Relaxed structures: R3m InSe(0001) on P-3m1 CaZn2As2(0001)

1 cell of InSe(0001) on 1 of CaZn2As2(0001), with [2-1-10] along [11-20]; the film is strained by +2.8% and +2.8% in the plane and −1.8% along its normal. The learned potential PET-MAD placed the film on the substrate, for up to three pairs of terminations. DFT then relaxed up to 6 Å on each side of the interface, with the rest of the substrate held and the rest of the film rigid, and the same atoms of each slab alone.

The interface (8 As, 4 Ca, 6 In, 6 Se and 8 Zn atoms), relaxed in r2SCAN+rVV10:
32
Lattice="4.1336 0 0 -2.0668 3.5798 0 0 0 64" pbc="T T F"
Zn 2.067 1.195 6.988
As -0.003 2.387 7.362
Ca 0.002 0.005 9.302
As 2.067 1.194 11.102
Zn 0 2.386 11.87
Zn 2.067 1.193 13.684
As 0 2.386 14.456
Ca 0 0 16.258
As 2.067 1.193 18.06
Zn 0 2.386 18.832
Zn 2.067 1.193 20.647
As 0 2.386 21.419
Ca 0 0 23.221
As 2.067 1.193 25.023
Zn 0 2.386 25.795
Zn 2.067 1.193 27.61
As 0.001 2.386 28.367
Ca 2.067 3.579 30.187
As 2.064 1.193 32.048
Zn -0.001 2.385 32.573
Se -0.012 2.39 35.266
In 4.121 0.003 36.473
In 4.118 0.004 39.273
Se -0.015 2.39 40.459
Se 2.053 1.196 43.524
In -0.014 2.389 44.733
In -0.015 2.391 47.529
Se 2.051 1.197 48.737
Se 4.12 0.003 51.801
In 2.053 1.196 53.01
In 2.049 1.204 55.807
Se 4.115 0.011 57.018

The strained slab of R3m InSe(0001) alone (6 In and 6 Se atoms), relaxed in r2SCAN+rVV10:
12
Lattice="4.1336 0 0 -2.0668 3.5798 0 0 0 35.84" pbc="T T F"
Se -0.015 2.392 7.037
In 4.119 0.005 8.247
In 4.109 0.011 11.042
Se -0.025 2.398 12.245
Se 2.043 1.203 15.309
In -0.024 2.396 16.517
In -0.025 2.398 19.314
Se 2.042 1.204 20.522
Se 4.11 0.01 23.586
In 2.043 1.203 24.795
In 2.039 1.211 27.592
Se 4.105 0.018 28.803
